Relaxed structures from a DFT study of Ti on an outer site of S in free-standing monolayer TiS3

They can include metastable forms and reference structures, such as a clean host or a free molecule. Learned potentials proposed many of the starting structures, and made any amorphous part.

A slab (S143Ti49, net moment 2 μB), relaxed in HSE06:
192
Lattice="20.373 0 0 0 20.0266 0 0 0 22" pbc="T T F"
S 3.45 3.556 7.99
S 20.317 3.555 7.991
S 0.009 1.536 8.086
S 3.387 1.537 8.084
S 6.79 1.503 8.067
S 10.185 1.48 8.094
S 13.584 1.48 8.094
S 16.979 1.503 8.067
S 6.84 3.527 8.078
S 10.197 3.505 8.098
S 13.571 3.505 8.098
S 16.928 3.527 8.08
S 6.786 6.52 8.108
S 10.186 6.503 8.107
S 13.585 6.503 8.108
S 16.985 6.518 8.112
S 0.001 8.535 8.134
S 3.393 8.536 8.132
S 6.797 8.545 8.121
S 10.19 8.529 8.11
S 13.58 8.528 8.111
S 16.973 8.542 8.123
S -0.001 11.492 8.147
S 3.397 11.492 8.147
S 6.788 11.498 8.142
S 10.185 11.5 8.131
S 13.584 11.499 8.131
S 16.982 11.497 8.142
S 6.781 13.522 8.148
S 10.183 13.524 8.132
S 13.586 13.524 8.132
S 16.988 13.521 8.148
S 3.411 16.485 8.122
S 6.791 16.483 8.137
S 10.185 16.494 8.12
S 13.583 16.493 8.12
S 16.978 16.482 8.136
S 20.359 16.485 8.122
S 6.76 18.507 8.137
S 10.177 18.519 8.116
S 13.591 18.519 8.116
S 17.008 18.506 8.136
S 0.011 6.511 8.156
S 3.385 6.511 8.155
S 0.006 13.516 8.169
S 3.389 13.516 8.169
S 0.048 18.508 8.235
S 3.348 18.508 8.236
Ti 5.106 2.548 9.52
Ti 18.663 2.546 9.521
Ti 8.496 2.495 9.586
Ti 11.884 2.488 9.585
Ti 15.273 2.495 9.587
Ti 1.698 2.654 9.562
Ti 1.697 7.529 9.636
Ti 5.104 7.532 9.608
Ti 8.496 7.517 9.598
Ti 11.885 7.511 9.596
Ti 15.273 7.516 9.599
Ti 18.665 7.53 9.612
Ti 1.698 12.486 9.644
Ti 5.096 12.501 9.641
Ti 8.492 12.51 9.622
Ti 11.884 12.511 9.616
Ti 15.277 12.509 9.623
Ti 18.673 12.5 9.641
Ti 5.108 17.485 9.636
Ti 8.495 17.506 9.612
Ti 11.884 17.511 9.603
Ti 15.274 17.506 9.611
Ti 18.661 17.485 9.636
Ti 1.698 17.367 9.66
S 8.498 5.012 10.475
S 11.884 5.005 10.476
S 15.27 5.011 10.477
S 1.697 5.06 10.526
S 5.126 5.055 10.466
S 18.646 5.053 10.471
S 1.698 10.002 10.542
S 5.094 10.01 10.529
S 8.491 10.012 10.511
S 11.884 10.01 10.505
S 15.278 10.011 10.512
S 18.675 10.009 10.53
S 1.698 14.954 10.547
S 5.091 14.987 10.541
S 8.489 15.006 10.518
S 11.884 15.01 10.509
S 15.28 15.005 10.517
S 18.678 14.986 10.54
S 5.132 20.017 10.466
S 8.493 20.015 10.485
S 11.885 20.015 10.483
S 15.276 20.014 10.485
S 18.636 20.016 10.465
S 1.699 0.225 10.649
S 6.804 2.505 11.325
S 10.192 2.499 11.343
S 13.576 2.499 11.343
S 16.964 2.504 11.325
S 3.517 2.704 11.331
S 20.251 2.702 11.331
S 3.409 7.516 11.386
S 6.806 7.515 11.363
S 10.191 7.508 11.355
S 13.578 7.508 11.356
S 16.963 7.515 11.365
S 20.36 7.515 11.389
S 0 12.49 11.407
S 3.396 12.49 11.407
S 6.8 12.503 11.388
S 10.19 12.509 11.376
S 13.579 12.509 11.376
S 16.969 12.502 11.389
S 0.021 17.421 11.42
S 3.374 17.42 11.42
S 6.798 17.502 11.381
S 10.189 17.512 11.364
S 13.58 17.512 11.364
S 16.97 17.502 11.38
Ti 10.194 0.003 12.243
Ti 13.575 0.003 12.243
Ti 3.47 5.03 12.231
Ti 6.828 5.013 12.237
Ti 10.197 5.002 12.236
Ti 13.571 5.003 12.236
Ti 16.94 5.015 12.238
Ti 20.303 5.027 12.243
Ti 3.552 19.743 12.211
Ti 20.217 19.744 12.209
Ti 3.402 9.999 12.297
Ti 6.802 10.006 12.276
Ti 10.191 10.007 12.264
Ti 13.577 10.007 12.264
Ti 16.967 10.005 12.277
Ti 20.367 9.999 12.297
Ti 3.4 14.964 12.319
Ti 6.802 14.997 12.283
Ti 10.191 15.015 12.269
Ti 13.578 15.014 12.269
Ti 16.967 14.997 12.283
Ti 20.368 14.964 12.318
Ti 6.825 20 12.253
Ti 16.944 19.999 12.252
Ti 1.698 1.826 12.478
S 5.042 0.954 13.696
S 8.475 1.005 13.744
S 11.885 1.013 13.741
S 15.296 1.004 13.744
S 18.728 0.952 13.696
S 5.129 4.001 13.73
S 8.502 3.982 13.716
S 11.881 3.986 13.724
S 15.259 3.982 13.714
S 18.621 3.998 13.729
S 1.709 5.883 13.725
S 5.129 6.025 13.736
S 8.509 6.008 13.737
S 11.885 6.012 13.729
S 15.264 6.007 13.74
S 18.65 6.022 13.746
S 8.531 19.008 13.736
S 11.885 19.015 13.728
S 15.239 19.007 13.735
S 1.697 8.963 13.764
S 5.106 8.99 13.775
S 8.499 8.987 13.752
S 11.884 8.991 13.75
S 15.268 8.987 13.753
S 18.66 8.988 13.774
S 1.699 10.989 13.798
S 5.105 11.014 13.77
S 8.498 11.012 13.762
S 11.884 11.016 13.754
S 15.271 11.012 13.763
S 18.666 11.013 13.772
S 1.698 14.008 13.839
S 5.118 13.98 13.795
S 8.506 13.996 13.763
S 11.884 14.004 13.756
S 15.263 13.996 13.763
S 18.65 13.979 13.794
S 1.698 16.036 13.763
S 5.093 16.004 13.772
S 8.489 16.021 13.764
S 11.885 16.029 13.757
S 15.28 16.021 13.764
S 18.676 16.003 13.772
S 5.185 18.962 13.849
S 18.586 18.96 13.847
S 1.697 19.955 13.84
S 1.671 3.855 14.01

A slab (S143Ti49, net moment 2 μB), relaxed in HSE06:
192
Lattice="20.373 0 0 0 20.0266 0 0 0 22" pbc="T T F"
S 3.428 3.577 8.1
S 20.34 3.577 8.099
S 3.409 8.548 8.138
S 20.359 8.547 8.137
S 6.774 1.519 8.161
S 10.179 1.49 8.181
S 13.589 1.49 8.181
S 16.994 1.52 8.161
S 0.023 1.553 8.221
S 3.371 1.553 8.22
S 6.821 3.545 8.178
S 10.19 3.515 8.184
S 13.578 3.515 8.184
S 16.946 3.546 8.178
S 3.399 6.523 8.162
S 6.801 6.516 8.162
S 10.19 6.5 8.179
S 13.579 6.5 8.179
S 16.968 6.516 8.162
S 20.37 6.522 8.164
S 6.818 8.541 8.166
S 10.195 8.524 8.181
S 13.573 8.524 8.181
S 16.951 8.542 8.166
S -0.001 11.485 8.17
S 3.398 11.486 8.168
S 6.793 11.484 8.186
S 10.188 11.493 8.184
S 13.581 11.493 8.184
S 16.976 11.485 8.186
S 0 13.509 8.179
S 3.396 13.51 8.181
S 6.794 13.509 8.18
S 10.188 13.518 8.186
S 13.581 13.518 8.186
S 16.974 13.51 8.181
S 3.409 16.476 8.165
S 6.795 16.48 8.191
S 10.187 16.496 8.184
S 13.582 16.496 8.185
S 16.973 16.481 8.191
S 20.359 16.475 8.166
S 6.769 18.506 8.195
S 10.179 18.521 8.182
S 13.589 18.521 8.182
S 16.999 18.507 8.196
S 0.036 18.5 8.272
S 3.359 18.501 8.272
Ti 5.116 2.573 9.634
Ti 18.652 2.574 9.634
Ti 1.697 2.7 9.625
Ti 5.103 7.543 9.639
Ti 18.665 7.543 9.639
Ti 1.698 7.552 9.631
Ti 8.493 2.51 9.673
Ti 11.884 2.5 9.668
Ti 15.275 2.51 9.673
Ti 8.493 7.518 9.664
Ti 11.884 7.51 9.67
Ti 15.276 7.518 9.664
Ti 1.698 12.48 9.666
Ti 5.087 12.493 9.668
Ti 8.487 12.499 9.671
Ti 11.884 12.503 9.672
Ti 15.282 12.499 9.671
Ti 18.682 12.493 9.668
Ti 1.698 17.37 9.694
Ti 5.107 17.47 9.681
Ti 8.494 17.501 9.674
Ti 11.884 17.51 9.669
Ti 15.274 17.501 9.674
Ti 18.661 17.47 9.682
S 1.698 5.112 10.546
S 5.118 20.019 10.529
S 18.651 20.019 10.53
S 8.494 5.005 10.561
S 11.884 4.999 10.562
S 15.274 5.005 10.561
S 5.099 5.058 10.563
S 18.669 5.058 10.563
S 1.698 9.981 10.557
S 5.079 10.007 10.582
S 8.494 10.01 10.57
S 11.885 10.009 10.57
S 15.275 10.01 10.57
S 18.69 10.007 10.582
S 1.698 14.946 10.565
S 5.097 14.982 10.573
S 8.492 15.01 10.568
S 11.884 15.017 10.567
S 15.277 15.01 10.569
S 18.672 14.981 10.574
S 8.483 20.023 10.556
S 11.884 20.021 10.553
S 15.286 20.023 10.556
S 1.697 0.181 10.687
S 6.776 2.502 11.417
S 10.184 2.497 11.425
S 13.584 2.497 11.425
S 16.992 2.502 11.418
S 3.436 2.769 11.387
S 20.332 2.771 11.387
S 3.419 7.526 11.381
S 6.793 7.516 11.413
S 10.187 7.505 11.424
S 13.581 7.505 11.424
S 16.976 7.516 11.413
S 20.35 7.527 11.381
S 0 12.489 11.414
S 3.396 12.489 11.414
S 6.791 12.502 11.425
S 10.188 12.512 11.427
S 13.581 12.512 11.427
S 16.978 12.502 11.426
S 6.79 17.504 11.432
S 10.186 17.52 11.426
S 13.582 17.52 11.426
S 16.978 17.504 11.433
S 0.022 17.377 11.454
S 3.373 17.379 11.453
Ti 10.192 0.009 12.311
Ti 13.576 0.009 12.311
Ti 6.781 5.035 12.314
Ti 10.185 5.012 12.318
Ti 13.584 5.012 12.318
Ti 16.987 5.036 12.314
Ti 6.766 10 12.322
Ti 10.181 10.011 12.326
Ti 13.588 10.011 12.326
Ti 17.003 10 12.322
Ti 6.789 14.978 12.326
Ti 10.187 15.008 12.323
Ti 13.582 15.007 12.324
Ti 16.979 14.978 12.327
Ti 3.538 19.67 12.255
Ti 20.229 19.667 12.256
Ti 6.814 20.002 12.319
Ti 16.954 20.002 12.32
Ti 0.046 5.124 12.386
Ti 3.349 5.124 12.386
Ti 0.073 9.931 12.4
Ti 3.323 9.931 12.4
Ti 0.013 14.911 12.355
Ti 3.383 14.911 12.355
Ti 1.696 1.781 12.62
S 4.989 0.936 13.74
S 18.781 0.936 13.74
S 1.698 6.448 13.701
S 1.698 11.101 13.686
S 8.457 1.003 13.811
S 11.884 1.014 13.808
S 15.311 1.002 13.812
S 1.697 3.785 13.804
S 5.093 4.036 13.805
S 8.483 3.997 13.793
S 11.884 3.996 13.805
S 15.285 3.997 13.792
S 18.675 4.036 13.805
S 8.495 6.021 13.809
S 11.884 6.02 13.804
S 15.273 6.021 13.81
S 5.119 6.057 13.829
S 18.65 6.057 13.829
S 1.698 8.621 13.764
S 5.117 8.977 13.845
S 8.494 8.99 13.802
S 11.885 8.996 13.808
S 15.275 8.99 13.802
S 18.652 8.977 13.845
S 5.07 10.996 13.81
S 8.476 11.013 13.813
S 11.884 11.02 13.814
S 15.293 11.012 13.814
S 18.699 10.996 13.81
S 5.123 13.949 13.833
S 18.646 13.949 13.834
S 8.505 13.985 13.808
S 11.884 13.997 13.806
S 15.263 13.984 13.808
S 1.698 15.986 13.783
S 5.074 15.972 13.807
S 8.476 16.009 13.814
S 11.884 16.022 13.813
S 15.293 16.008 13.815
S 18.694 15.972 13.808
S 8.529 19.004 13.788
S 11.884 19.015 13.788
S 15.238 19.004 13.788
S 1.698 13.92 13.853
S 5.197 18.946 13.9
S 18.57 18.946 13.901
S 1.698 19.815 13.858

A slab (S143Ti49, charge -1, net moment 1 μB), relaxed in HSE06:
192
Lattice="20.373 0 0 0 20.0266 0 0 0 22" pbc="T T F"
S 20.327 3.54 8.101
S 3.437 3.567 8.056
S 0.033 1.52 8.178
S 3.396 1.547 8.172
S 6.78 1.521 8.159
S 10.183 1.492 8.179
S 13.594 1.489 8.179
S 17 1.516 8.152
S 6.834 3.545 8.168
S 10.2 3.516 8.185
S 13.587 3.514 8.187
S 16.961 3.539 8.202
S 0.005 6.501 8.201
S 3.393 6.507 8.205
S 6.795 6.515 8.182
S 10.19 6.5 8.192
S 13.585 6.495 8.195
S 16.979 6.502 8.188
S 3.398 8.533 8.167
S 6.812 8.541 8.184
S 10.199 8.525 8.195
S 13.585 8.521 8.199
S 16.968 8.529 8.198
S 20.362 8.527 8.176
S -0.002 11.481 8.2
S 3.39 11.485 8.197
S 6.784 11.483 8.208
S 10.183 11.491 8.2
S 13.581 11.488 8.201
S 16.98 11.477 8.211
S 3.39 13.51 8.201
S 6.789 13.509 8.2
S 10.186 13.516 8.203
S 13.582 13.513 8.203
S 16.976 13.503 8.198
S 20.37 13.507 8.196
S 3.401 16.485 8.183
S 6.787 16.483 8.204
S 10.178 16.494 8.192
S 13.574 16.491 8.188
S 16.968 16.473 8.199
S 20.36 16.485 8.185
S 6.761 18.51 8.21
S 10.17 18.52 8.191
S 13.577 18.518 8.187
S 16.983 18.499 8.185
S 0.027 18.512 8.262
S 3.354 18.51 8.29
Ti 18.696 2.52 9.638
Ti 5.082 2.582 9.616
Ti 8.481 2.511 9.674
Ti 11.887 2.499 9.668
Ti 15.291 2.501 9.677
Ti 1.716 2.65 9.653
Ti 1.695 7.53 9.676
Ti 5.098 7.538 9.665
Ti 8.491 7.517 9.678
Ti 11.889 7.507 9.684
Ti 15.286 7.507 9.686
Ti 18.677 7.519 9.677
Ti 1.692 12.488 9.695
Ti 5.079 12.496 9.693
Ti 8.482 12.499 9.689
Ti 11.883 12.501 9.688
Ti 15.284 12.496 9.69
Ti 18.685 12.496 9.695
Ti 1.682 17.402 9.715
Ti 5.095 17.477 9.699
Ti 8.485 17.503 9.685
Ti 11.878 17.508 9.675
Ti 15.271 17.501 9.677
Ti 18.658 17.486 9.686
S 18.6 20.004 10.506
S 8.497 5.013 10.567
S 11.891 5.002 10.569
S 15.286 5.004 10.575
S 18.7 5.028 10.599
S 1.687 5.087 10.591
S 5.097 5.071 10.574
S 1.694 9.976 10.589
S 5.072 10.009 10.607
S 8.491 10.012 10.587
S 11.886 10.008 10.586
S 15.28 10.006 10.59
S 18.696 10.002 10.611
S 1.688 14.963 10.58
S 5.091 14.981 10.59
S 8.486 15.006 10.582
S 11.88 15.011 10.578
S 15.275 15.006 10.579
S 18.672 14.994 10.586
S 5.112 20.009 10.55
S 8.48 20.018 10.56
S 11.878 20.015 10.554
S 15.267 20.011 10.557
S 1.742 0.169 10.686
S 6.799 2.507 11.41
S 10.194 2.498 11.421
S 13.582 2.495 11.423
S 16.981 2.491 11.418
S 3.511 2.769 11.395
S 3.421 7.524 11.414
S 6.797 7.52 11.43
S 10.19 7.507 11.434
S 13.585 7.503 11.438
S 16.98 7.506 11.438
S 20.351 7.515 11.424
S 3.389 12.497 11.438
S 6.788 12.503 11.445
S 10.185 12.51 11.442
S 13.58 12.509 11.442
S 16.977 12.504 11.445
S 20.371 12.504 11.439
S 6.788 17.5 11.446
S 10.182 17.514 11.433
S 13.576 17.512 11.43
S 16.97 17.504 11.437
S 20.311 2.628 11.454
S 3.368 17.371 11.468
S 0.009 17.459 11.459
Ti 20.215 19.864 12.242
Ti 10.19 0.01 12.309
Ti 13.573 0.002 12.31
Ti 6.786 5.033 12.318
Ti 10.189 5.006 12.32
Ti 13.591 5.002 12.324
Ti 17 5.015 12.327
Ti 6.762 10.001 12.339
Ti 10.181 10.008 12.338
Ti 13.59 10.007 12.34
Ti 17.008 9.997 12.342
Ti 6.783 14.984 12.34
Ti 10.182 15.008 12.333
Ti 13.58 15.009 12.331
Ti 16.979 14.992 12.335
Ti 3.54 19.652 12.298
Ti 6.811 20.008 12.323
Ti 16.947 20.005 12.321
Ti 0.059 5.096 12.429
Ti 3.358 5.115 12.406
Ti 0.076 9.926 12.433
Ti 3.317 9.93 12.429
Ti 3.374 14.928 12.368
Ti 0.008 14.952 12.36
Ti 1.796 1.807 12.619
S 5.003 0.95 13.747
S 1.703 6.441 13.742
S 1.696 11.107 13.712
S 8.457 1.005 13.815
S 11.874 1.013 13.808
S 15.278 1.002 13.808
S 18.693 0.973 13.78
S 1.725 3.787 13.841
S 5.114 4.038 13.824
S 8.492 3.991 13.794
S 11.89 3.989 13.811
S 15.292 3.985 13.804
S 18.686 4.03 13.848
S 8.504 6.016 13.816
S 11.89 6.014 13.809
S 15.276 6.009 13.819
S 5.132 6.06 13.842
S 18.648 6.051 13.846
S 1.697 8.609 13.792
S 8.494 8.988 13.817
S 11.883 8.993 13.823
S 15.273 8.986 13.821
S 5.071 11.002 13.83
S 8.478 11.012 13.83
S 11.885 11.018 13.828
S 15.291 11.011 13.832
S 18.697 11.002 13.831
S 8.502 13.987 13.821
S 11.883 13.999 13.818
S 15.265 13.99 13.819
S 18.65 13.972 13.84
S 1.69 16.02 13.792
S 5.07 15.986 13.819
S 8.473 16.012 13.828
S 11.88 16.024 13.822
S 15.283 16.016 13.823
S 18.681 15.997 13.82
S 8.537 19.007 13.791
S 11.882 19.013 13.792
S 15.237 19.002 13.798
S 5.119 8.981 13.873
S 18.648 8.981 13.881
S 1.687 13.956 13.871
S 5.116 13.961 13.851
S 5.222 18.962 13.944
S 18.593 18.974 13.874
S 1.704 19.892 13.896

A slab (S143Ti49, charge +2, net moment 2 μB), relaxed in r2SCAN+rVV10:
192
Lattice="20.407 0 0 0 20.027 0 0 0 22" pbc="T T F"
S 6.812 1.497 8.014
S 10.207 1.478 8.044
S 13.605 1.478 8.043
S 17 1.496 8.014
S 6.845 3.531 8.028
S 10.215 3.511 8.045
S 13.597 3.511 8.045
S 16.968 3.53 8.029
S 3.432 3.558 7.993
S 20.379 3.556 7.996
S 0.015 1.524 8.059
S 3.392 1.526 8.058
S 0.008 6.511 8.087
S 3.397 6.511 8.088
S 6.803 6.515 8.054
S 10.206 6.499 8.055
S 13.607 6.499 8.055
S 17.009 6.515 8.054
S 0.003 8.541 8.079
S 3.401 8.541 8.079
S 6.81 8.546 8.066
S 10.208 8.532 8.056
S 13.604 8.532 8.056
S 17.002 8.547 8.066
S 0.002 11.493 8.091
S 3.404 11.492 8.091
S 6.8 11.492 8.088
S 10.204 11.493 8.077
S 13.609 11.493 8.077
S 17.013 11.492 8.088
S 0.008 13.523 8.116
S 3.398 13.523 8.116
S 6.796 13.523 8.092
S 10.203 13.525 8.077
S 13.61 13.525 8.077
S 17.018 13.523 8.092
S 3.408 16.485 8.085
S 6.802 16.474 8.085
S 10.204 16.485 8.068
S 13.607 16.485 8.067
S 17.009 16.473 8.085
S 20.404 16.486 8.084
S 6.78 18.507 8.085
S 10.197 18.519 8.064
S 13.614 18.519 8.063
S 17.031 18.506 8.082
S 0.043 18.518 8.182
S 3.362 18.517 8.185
Ti 5.156 2.539 9.495
Ti 8.526 2.499 9.546
Ti 11.906 2.494 9.544
Ti 15.285 2.499 9.546
Ti 18.656 2.535 9.496
Ti 1.704 2.624 9.508
Ti 1.702 7.528 9.584
Ti 5.119 7.532 9.563
Ti 8.515 7.519 9.556
Ti 11.906 7.513 9.554
Ti 15.297 7.519 9.556
Ti 18.692 7.532 9.563
Ti 1.703 12.488 9.601
Ti 5.108 12.499 9.597
Ti 8.51 12.506 9.578
Ti 11.907 12.508 9.572
Ti 15.303 12.506 9.578
Ti 18.705 12.5 9.597
Ti 1.701 17.396 9.628
Ti 5.126 17.48 9.592
Ti 8.517 17.498 9.57
Ti 11.906 17.506 9.561
Ti 15.294 17.498 9.569
Ti 18.685 17.481 9.59
S 5.144 0.002 10.419
S 18.662 0.001 10.415
S 5.141 5.042 10.429
S 8.514 5.004 10.439
S 11.906 4.999 10.438
S 15.297 5.003 10.439
S 18.668 5.04 10.428
S 8.505 20.018 10.444
S 11.905 20.017 10.441
S 15.305 20.017 10.443
S 1.701 5.027 10.48
S 1.703 9.997 10.497
S 5.104 10.005 10.487
S 8.508 10.009 10.471
S 11.906 10.008 10.465
S 15.305 10.009 10.472
S 18.709 10.005 10.487
S 1.702 14.973 10.513
S 5.103 14.993 10.501
S 8.506 15.009 10.478
S 11.906 15.014 10.47
S 15.306 15.009 10.478
S 18.71 14.995 10.501
S 1.705 0.233 10.603
S 6.812 2.497 11.31
S 10.209 2.494 11.322
S 13.603 2.494 11.322
S 17 2.497 11.31
S 3.504 2.687 11.306
S 20.312 2.68 11.31
S 6.819 7.509 11.335
S 10.21 7.504 11.329
S 13.603 7.503 11.329
S 16.994 7.509 11.335
S 10.209 12.509 11.348
S 13.604 12.51 11.348
S 10.207 17.517 11.34
S 13.605 17.517 11.339
S 3.413 7.501 11.352
S 20.399 7.501 11.352
S 0.004 12.492 11.378
S 3.402 12.491 11.378
S 6.813 12.503 11.359
S 17.001 12.504 11.359
S 0.016 17.44 11.4
S 3.39 17.431 11.402
S 6.811 17.508 11.353
S 17.001 17.508 11.352
Ti 10.22 0.001 12.22
Ti 13.592 0.001 12.22
Ti 3.482 5.027 12.208
Ti 6.85 5.018 12.219
Ti 10.219 5.007 12.216
Ti 13.593 5.006 12.216
Ti 16.962 5.016 12.219
Ti 20.326 5.026 12.203
Ti 10.211 10.006 12.24
Ti 13.602 10.006 12.241
Ti 10.212 15.008 12.246
Ti 13.601 15.008 12.246
Ti 3.587 19.73 12.161
Ti 20.224 19.751 12.156
Ti 6.857 20.001 12.228
Ti 16.955 20.002 12.227
Ti 3.41 9.996 12.268
Ti 6.816 10.004 12.251
Ti 16.997 10.004 12.251
Ti 20.403 9.996 12.269
Ti 3.41 14.961 12.297
Ti 6.818 14.99 12.259
Ti 16.994 14.992 12.258
Ti 20.402 14.964 12.296
Ti 1.709 1.856 12.499
S 5.042 0.945 13.682
S 8.492 1.009 13.729
S 11.906 1.016 13.726
S 15.319 1.009 13.728
S 18.766 0.95 13.683
S 5.154 3.989 13.713
S 8.527 3.983 13.709
S 11.907 3.986 13.715
S 15.288 3.982 13.71
S 18.668 3.992 13.717
S 1.696 5.872 13.704
S 5.127 6.021 13.729
S 8.522 6.017 13.727
S 11.905 6.019 13.719
S 15.288 6.016 13.726
S 18.678 6.024 13.724
S 1.704 8.95 13.74
S 8.515 8.984 13.74
S 11.907 8.987 13.738
S 15.298 8.984 13.74
S 8.512 11.016 13.748
S 11.906 11.019 13.741
S 15.3 11.016 13.748
S 11.907 13.996 13.744
S 11.906 16.028 13.745
S 8.545 19.002 13.72
S 11.905 19.009 13.715
S 15.266 19.002 13.719
S 5.117 8.978 13.754
S 18.697 8.981 13.755
S 1.703 10.984 13.783
S 5.112 11.009 13.758
S 18.7 11.012 13.757
S 1.702 14.006 13.824
S 5.131 13.964 13.774
S 8.523 13.988 13.751
S 15.29 13.989 13.751
S 18.682 13.967 13.774
S 1.703 16.042 13.753
S 5.107 15.995 13.768
S 8.506 16.02 13.751
S 15.307 16.021 13.751
S 18.705 15.998 13.768
S 5.19 18.944 13.811
S 18.625 18.949 13.805
S 1.704 19.919 13.751
S 1.721 3.84 14.007

A slab (S143Ti49, charge +2, net moment 2 μB), relaxed in rev-vdW-DF2:
192
Lattice="20.3789 0 0 0 19.9702 0 0 0 22" pbc="T T F"
S 0.006 1.501 8.045
S 3.392 1.503 8.043
S 6.811 1.482 8
S 10.194 1.462 8.039
S 13.581 1.462 8.038
S 16.964 1.482 7.999
S 6.836 3.538 8.021
S 10.199 3.517 8.038
S 13.575 3.518 8.038
S 16.94 3.538 8.021
S 3.426 3.558 7.993
S 20.35 3.556 7.994
S 0.006 6.474 8.093
S 3.39 6.474 8.093
S 6.79 6.481 8.057
S 10.189 6.466 8.056
S 13.587 6.466 8.056
S 16.985 6.481 8.056
S 0.003 8.527 8.082
S 3.393 8.527 8.083
S 6.797 8.534 8.068
S 10.192 8.521 8.057
S 13.584 8.521 8.057
S 16.978 8.535 8.068
S 6.787 11.447 8.089
S 10.188 11.446 8.078
S 13.588 11.447 8.078
S 16.989 11.447 8.09
S 0.001 11.45 8.095
S 3.395 11.45 8.094
S 0.005 13.503 8.118
S 3.392 13.503 8.119
S 6.784 13.5 8.094
S 10.187 13.5 8.077
S 13.59 13.501 8.078
S 16.992 13.5 8.094
S 0.003 16.436 8.097
S 3.393 16.436 8.096
S 6.787 16.416 8.082
S 10.188 16.425 8.064
S 13.587 16.426 8.063
S 16.988 16.416 8.082
S 6.775 18.472 8.084
S 10.184 18.482 8.06
S 13.592 18.482 8.06
S 17.002 18.471 8.081
S 0.037 18.49 8.18
S 3.361 18.49 8.184
Ti 5.156 2.524 9.487
Ti 8.515 2.494 9.54
Ti 11.887 2.49 9.541
Ti 15.259 2.494 9.54
Ti 18.619 2.521 9.487
Ti 1.7 2.597 9.493
Ti 1.698 7.501 9.589
Ti 5.109 7.508 9.567
Ti 8.501 7.496 9.557
Ti 11.888 7.491 9.554
Ti 15.275 7.496 9.557
Ti 18.666 7.507 9.567
Ti 1.698 12.459 9.605
Ti 5.098 12.467 9.599
Ti 8.495 12.471 9.579
Ti 11.888 12.473 9.573
Ti 15.281 12.472 9.579
Ti 18.678 12.468 9.6
Ti 1.696 17.377 9.64
Ti 5.118 17.438 9.592
Ti 8.505 17.45 9.566
Ti 18.656 17.44 9.591
Ti 11.887 17.457 9.557
Ti 15.27 17.45 9.565
S 5.152 0.01 10.407
S 18.613 0.009 10.403
S 5.129 5.021 10.434
S 8.499 4.99 10.439
S 11.888 4.986 10.438
S 15.276 4.99 10.438
S 18.646 5.019 10.433
S 8.492 19.962 10.44
S 11.885 19.961 10.437
S 15.277 19.962 10.439
S 1.698 4.998 10.486
S 1.698 9.97 10.499
S 5.094 9.977 10.489
S 8.493 9.98 10.473
S 11.888 9.98 10.466
S 15.283 9.981 10.473
S 18.682 9.978 10.489
S 1.697 14.941 10.518
S 5.093 14.954 10.502
S 8.492 14.967 10.477
S 11.887 14.972 10.469
S 15.283 14.968 10.477
S 18.683 14.957 10.502
S 1.7 0.233 10.591
S 6.804 2.49 11.319
S 10.194 2.489 11.33
S 13.582 2.489 11.33
S 16.971 2.49 11.318
S 20.27 2.649 11.316
S 3.508 2.656 11.315
S 6.806 7.486 11.347
S 10.194 7.483 11.34
S 13.582 7.483 11.34
S 16.97 7.486 11.347
S 10.193 17.469 11.348
S 13.585 17.469 11.348
S 3.407 7.478 11.365
S 20.369 7.478 11.365
S 0.002 12.461 11.391
S 3.395 12.46 11.39
S 6.801 12.469 11.37
S 10.193 12.475 11.358
S 13.583 12.475 11.359
S 16.975 12.47 11.37
S 0.01 17.401 11.417
S 3.393 17.389 11.418
S 6.803 17.459 11.362
S 16.975 17.46 11.362
Ti 20.168 19.723 12.149
Ti 10.207 0.001 12.23
Ti 13.571 0.001 12.23
Ti 3.474 5.002 12.226
Ti 6.837 4.999 12.231
Ti 10.203 4.991 12.227
Ti 13.572 4.991 12.227
Ti 16.938 4.998 12.23
Ti 20.301 5 12.223
Ti 3.608 19.696 12.154
Ti 6.856 19.946 12.24
Ti 16.922 19.948 12.238
Ti 3.403 9.969 12.279
Ti 6.804 9.976 12.262
Ti 10.195 9.978 12.251
Ti 13.581 9.978 12.251
Ti 16.971 9.976 12.262
Ti 20.373 9.969 12.279
Ti 3.404 14.929 12.309
Ti 20.372 14.933 12.308
Ti 6.808 14.952 12.269
Ti 10.196 14.968 12.255
Ti 13.58 14.968 12.255
Ti 16.968 14.955 12.269
Ti 1.703 1.862 12.493
S 5.049 0.96 13.697
S 8.488 1.021 13.741
S 11.887 1.028 13.735
S 15.286 1.022 13.74
S 18.723 0.968 13.697
S 5.144 3.959 13.733
S 8.513 3.955 13.721
S 11.889 3.959 13.726
S 15.265 3.955 13.721
S 18.637 3.961 13.735
S 1.694 5.886 13.714
S 5.12 6.013 13.743
S 8.509 6.011 13.738
S 11.887 6.015 13.728
S 15.264 6.011 13.737
S 18.651 6.014 13.738
S 11.888 8.948 13.749
S 8.535 18.934 13.731
S 11.887 18.941 13.724
S 15.241 18.935 13.731
S 1.701 19.875 13.736
S 1.699 8.914 13.75
S 5.107 8.939 13.764
S 8.501 8.944 13.751
S 15.275 8.945 13.751
S 18.67 8.941 13.766
S 1.698 10.971 13.795
S 5.103 10.992 13.77
S 8.499 10.998 13.759
S 11.887 11.002 13.751
S 15.276 10.999 13.759
S 18.671 10.994 13.769
S 5.123 13.915 13.783
S 8.51 13.936 13.76
S 11.888 13.944 13.753
S 15.267 13.937 13.76
S 18.655 13.919 13.784
S 1.698 13.967 13.839
S 1.698 16.024 13.765
S 5.1 15.967 13.782
S 8.493 15.991 13.762
S 11.887 15.999 13.756
S 15.281 15.992 13.762
S 18.674 15.972 13.781
S 5.185 18.881 13.817
S 18.595 18.889 13.812
S 1.705 3.831 14.007
